Relaxed structures: TiNBr on GaSe

In the stack, the two sheets are strained by up to about 3% to share a cell.

The stack (Br20Ga22N20Se22Ti20), relaxed in r2SCAN+rVV10:
104
Lattice="10.1241 0 0 0.6456 13.1312 0 0 0 27.7675" pbc="T T F"
Se 2.156 0.387 6.996
Se 8.656 1.582 6.996
Se 5.033 2.774 6.995
Se 1.411 3.967 6.996
Se 7.913 5.162 6.996
Se 4.288 6.357 6.995
Se 0.666 7.547 6.994
Se 7.169 8.743 6.995
Se 3.545 9.938 6.996
Se 10.046 11.131 6.995
Se 6.424 12.323 6.994
Ga 0.013 0.014 8.16
Ga 6.509 1.201 8.163
Ga 2.891 2.398 8.166
Ga 9.393 3.594 8.165
Ga 5.767 4.786 8.16
Ga 2.143 5.977 8.165
Ga 8.649 7.173 8.165
Ga 5.026 8.37 8.162
Ga 1.398 9.558 8.16
Ga 7.902 10.753 8.165
Ga 4.282 11.948 8.165
Ga 0.011 0.015 10.592
Ga 6.511 1.201 10.595
Ga 2.892 2.397 10.6
Ga 9.394 3.593 10.598
Ga 5.765 4.787 10.591
Ga 2.144 5.974 10.596
Ga 8.648 7.172 10.594
Ga 5.025 8.369 10.591
Ga 1.399 9.56 10.586
Ga 7.903 10.752 10.596
Ga 4.284 11.949 10.595
Se 2.156 0.382 11.764
Se 8.657 1.58 11.772
Se 5.034 2.774 11.768
Se 1.409 3.968 11.774
Se 7.909 5.166 11.762
Se 4.285 6.357 11.764
Se 0.669 7.554 11.756
Se 7.164 8.739 11.758
Se 3.548 9.94 11.756
Se 10.048 11.125 11.756
Se 6.428 12.324 11.768
Br 1.385 1.488 15.294
Br 6.45 1.481 15.289
Br 3.542 4.111 15.289
Br 8.606 4.104 15.295
Br 0.631 6.728 15.301
Br 5.7 6.738 15.292
Br 2.781 9.357 15.298
Br 7.856 9.368 15.298
Br 4.935 11.986 15.29
Br 10.003 11.996 15.3
Ti 0.308 0.171 17.274
Ti 5.371 0.172 17.271
Ti 2.465 2.797 17.272
Ti 7.529 2.798 17.272
Ti 4.617 5.423 17.272
Ti 9.681 5.424 17.275
Ti 6.771 8.049 17.274
Ti 1.71 8.051 17.275
Ti 3.866 10.678 17.273
Ti 8.927 10.676 17.275
N 3.918 1.483 17.693
N 8.98 1.483 17.694
N 1.01 4.109 17.694
N 6.072 4.109 17.693
N 3.164 6.735 17.693
N 8.226 6.735 17.693
N 5.317 9.361 17.693
N 10.38 9.361 17.694
N 2.41 11.988 17.693
N 7.471 11.988 17.694
N 1.388 1.484 18.363
N 6.448 1.482 18.362
N 3.542 4.11 18.362
N 8.602 4.108 18.363
N 0.632 6.735 18.365
N 5.695 6.735 18.362
N 2.787 9.361 18.364
N 7.849 9.361 18.364
N 4.941 11.987 18.362
N 10.003 11.988 18.364
Ti 2.84 0.171 18.784
Ti 7.902 0.171 18.784
Ti 4.997 2.798 18.784
Ti 10.059 2.798 18.785
Ti 2.087 5.424 18.784
Ti 7.149 5.423 18.783
Ti 4.24 8.049 18.784
Ti 9.303 8.049 18.784
Ti 1.335 10.676 18.784
Ti 6.397 10.676 18.784
Br 3.918 1.483 20.761
Br 8.98 1.483 20.762
Br 1.011 4.109 20.762
Br 6.073 4.109 20.762
Br 3.163 6.736 20.762
Br 8.225 6.736 20.762
Br 5.319 9.362 20.761
Br 10.381 9.362 20.762
Br 2.41 11.988 20.761
Br 7.472 11.988 20.761
